Relaxed surfaces of YZr2B6 (P6/mmm)

Miller indices refer to the conventional cell with roughly a = 3.2 Å, c = 10.9 Å. A slab's termination, or an adsorbate's site, needn't be the most stable one. Unless it was free, the lattice is the bulk crystal's, which may come from another functional.

A (0001) slab (12 B, 2 Y and 4 Zr atoms), relaxed in r2SCAN:
18
Lattice="3.2008 0 0 0 5.5439 0 0 0 26.2953" pbc="T T F"
Y 0 0 7.811
B 1.6 0.961 9.616
B 0 1.862 9.637
B 0 3.682 9.637
B 1.6 4.583 9.616
Zr 0 0 11.366
Zr 1.6 2.772 11.397
B 1.6 0.926 13.145
B 1.6 4.618 13.145
B 0 1.846 13.151
B 0 3.698 13.151
Zr 0 0 14.898
Zr 1.6 2.772 14.929
B 1.6 0.91 16.659
B 0 1.811 16.679
B 0 3.733 16.679
B 1.6 4.634 16.659
Y 1.6 2.772 18.484

A (0001) slab (6 B, 1 Y and 2 Zr atoms), relaxed in r2SCAN with the first 3 atoms held:
9
Lattice="3.2008 0 0 -1.6004 2.772 0 0 0 24.3214" pbc="T T F"
B 1.6 0.924 11.174
B 0 1.848 11.174
Zr 0 0 12.931
B 1.6 0.924 7.741
B 0 1.848 7.741
Zr 0 0 9.364
B 1.6 0.924 14.698
B 0 1.848 14.698
Y 0 0 16.589

A (10-13) slab (30 B, 5 Y and 10 Zr atoms), relaxed in r2SCAN:
45
Lattice="3.2008 0 0 1.6004 13.7859 0 0 0 25.0508" pbc="T T F"
B 3.201 2.248 7.945
B 1.601 6.687 7.869
Y 3.201 8.845 7.902
B 3.201 11.609 8.012
Zr 1.601 4.118 8.091
Zr 1.6 13.435 8.154
B 3.201 6.132 8.335
B 1.6 1.657 8.478
B 1.6 10.996 8.564
B 3.201 4.941 9.866
B 1.6 0.492 9.958
B 1.6 9.784 9.971
Y 1.6 7.125 10.319
Zr 3.201 2.44 10.353
Zr 3.201 11.746 10.402
B 1.6 4.394 10.588
B 3.201 9.223 10.697
B 1.6 13.714 10.674
B 1.601 3.299 12.112
B 3.201 8.106 12.204
B 1.6 12.598 12.165
Zr 1.6 0.772 12.511
Y 3.201 5.425 12.525
Zr 1.6 10.079 12.54
B 3.201 2.745 12.847
B 1.6 7.551 12.939
B 3.201 12.039 12.886
B 3.201 1.628 14.354
B 3.201 10.923 14.377
B 1.6 6.456 14.463
Zr 1.601 12.89 14.648
Y 1.601 3.725 14.732
Zr 3.201 8.411 14.698
B 1.6 1.067 15.08
B 1.6 10.359 15.093
B 3.201 5.91 15.184
B 3.201 13.641 16.487
B 1.601 9.193 16.573
B 3.201 4.719 16.715
Zr 3.201 11.202 16.897
Zr 1.6 6.733 16.96
B 1.6 13.028 17.039
Y 3.201 2.005 17.148
B 3.2 8.602 17.106
B 1.6 4.164 17.181

A (11-26) slab (54 B, 9 Y and 18 Zr atoms), relaxed in r2SCAN:
81
Lattice="5.5439 0 0 0 14.598 0 0 0 25.1293" pbc="T T F"
Y 2.772 9.568 7.618
Zr 2.772 4.418 7.765
B 1.971 6.726 7.854
B 3.573 6.726 7.854
Zr 2.772 14.313 7.875
B 1.937 2.084 7.983
B 3.607 2.084 7.983
B 1.927 11.989 8.04
B 3.617 11.989 8.04
B 0.903 5.704 8.796
B 4.641 5.704 8.796
Y 0 8.296 8.811
B 0.932 0.977 8.936
B 4.612 0.977 8.936
Zr 0 3.32 8.905
B 0.935 10.869 8.987
B 4.609 10.869 8.987
Zr 0 13.206 8.981
B 1.861 4.682 10.078
B 3.683 4.682 10.078
Zr 2.772 2.297 10.242
Y 2.772 7.276 10.171
B 1.848 9.778 10.174
B 3.696 9.778 10.174
B 1.855 14.539 10.188
B 3.689 14.539 10.188
Zr 2.772 12.164 10.286
B 0.912 3.629 11.274
B 4.632 3.629 11.274
Y 0 6.18 11.31
Zr 0 1.243 11.35
B 0.916 8.708 11.375
B 4.628 8.708 11.375
Zr 0 11.089 11.384
B 0.919 13.477 11.359
B 4.625 13.477 11.359
B 1.839 2.586 12.525
B 3.705 2.586 12.525
Zr 2.772 0.203 12.564
Y 2.772 5.124 12.565
B 1.839 7.661 12.604
B 3.705 7.661 12.604
Zr 2.772 10.044 12.565
B 1.838 12.423 12.565
B 3.706 12.423 12.565
Zr 0 13.756 13.746
B 0.916 1.539 13.755
B 4.628 1.539 13.755
Y 0 4.067 13.819
Zr 0 9.004 13.779
B 0.919 11.368 13.77
B 4.625 11.368 13.77
B 0.912 6.618 13.856
B 4.632 6.618 13.856
Zr 2.772 12.681 14.843
Zr 2.772 7.95 14.887
B 1.855 10.306 14.941
B 3.689 10.306 14.941
B 1.848 0.469 14.956
B 3.696 0.469 14.956
Y 2.772 2.971 14.959
B 1.861 5.565 15.051
B 3.683 5.565 15.051
Zr 0 11.639 16.148
B 0.935 13.976 16.142
B 4.609 13.976 16.142
Zr 0 6.927 16.224
B 0.932 9.271 16.193
B 4.612 9.271 16.193
Y 0 1.951 16.318
B 0.903 4.543 16.333
B 4.641 4.543 16.333
B 1.937 8.163 17.146
B 3.607 8.163 17.146
B 1.927 12.856 17.09
B 3.617 12.856 17.09
B 1.971 3.521 17.275
B 3.573 3.521 17.275
Zr 2.772 10.532 17.255
Zr 2.772 5.829 17.364
Y 2.772 0.68 17.511

A (10-12) slab (60 B, 10 Y and 20 Zr atoms), relaxed in r2SCAN:
90
Lattice="3.2008 0 0 0 24.6277 0 0 0 27.8029" pbc="T T F"
Y 0 9.773 7.669
B 1.6 19.575 7.798
B 1.6 7.764 7.976
B 0 19.388 8.2
Zr 1.6 17.27 8.404
Zr 1.6 5.275 8.632
B 0 7.285 8.556
B 0 15.472 8.656
B 0 3.45 8.816
B 1.6 15.027 9.317
Zr 0 0.939 9.417
Zr 0 13.075 9.42
B 1.6 2.957 9.45
B 1.6 11.082 9.497
B 1.6 23.772 9.569
Y 1.6 21.066 9.882
B 0 18.649 9.961
B 0 6.392 10.248
B 0 23.247 10.205
Y 1.6 8.583 10.33
B 0 10.701 10.276
B 1.6 18.252 10.774
B 1.6 14.244 10.991
Zr 0 16.252 10.95
B 1.6 2.055 11.072
B 1.6 5.977 11.059
Zr 0 4.033 11.163
B 0 13.845 11.802
B 0 22.253 11.769
B 0 1.616 11.869
Zr 1.6 11.872 11.903
Zr 1.6 24.263 11.904
B 0 9.887 11.991
B 1.6 17.463 12.493
Y 0 19.647 12.455
B 1.6 21.812 12.575
B 1.6 5.17 12.762
Y 0 7.323 12.788
B 1.6 9.48 12.818
B 0 17.053 13.325
Zr 1.6 15.031 13.409
B 0 0.759 13.503
Zr 1.6 2.752 13.547
B 0 13.054 13.488
B 0 4.755 13.587
B 1.6 20.954 14.216
B 1.6 0.323 14.3
B 1.6 12.656 14.315
Zr 0 22.957 14.256
Zr 0 10.679 14.394
B 1.6 8.656 14.478
B 0 16.23 14.985
Y 1.6 18.386 15.015
B 0 20.539 15.041
B 0 3.898 15.228
Y 1.6 6.063 15.348
B 0 8.247 15.31
B 1.6 15.823 15.812
Zr 0 1.447 15.899
Zr 0 13.838 15.9
B 1.6 24.094 15.934
B 1.6 3.457 16.034
B 1.6 11.865 16.001
Zr 1.6 21.676 16.64
B 0 19.732 16.744
B 0 23.655 16.731
B 0 11.466 16.812
Zr 1.6 9.458 16.853
B 0 7.458 17.029
B 1.6 15.009 17.527
Y 0 17.127 17.473
B 1.6 2.463 17.598
B 1.6 19.317 17.555
B 1.6 7.061 17.841
Y 0 4.643 17.921
B 0 1.938 18.234
B 0 14.627 18.305
Zr 1.6 0.143 18.386
Zr 1.6 12.635 18.383
B 0 22.753 18.353
B 0 10.683 18.486
B 1.6 22.26 18.987
B 1.6 10.237 19.147
B 1.6 18.425 19.247
Zr 0 20.435 19.171
Zr 0 8.439 19.399
B 1.6 6.321 19.603
B 0 17.946 19.827
B 0 6.134 20.005
Y 1.6 15.937 20.133
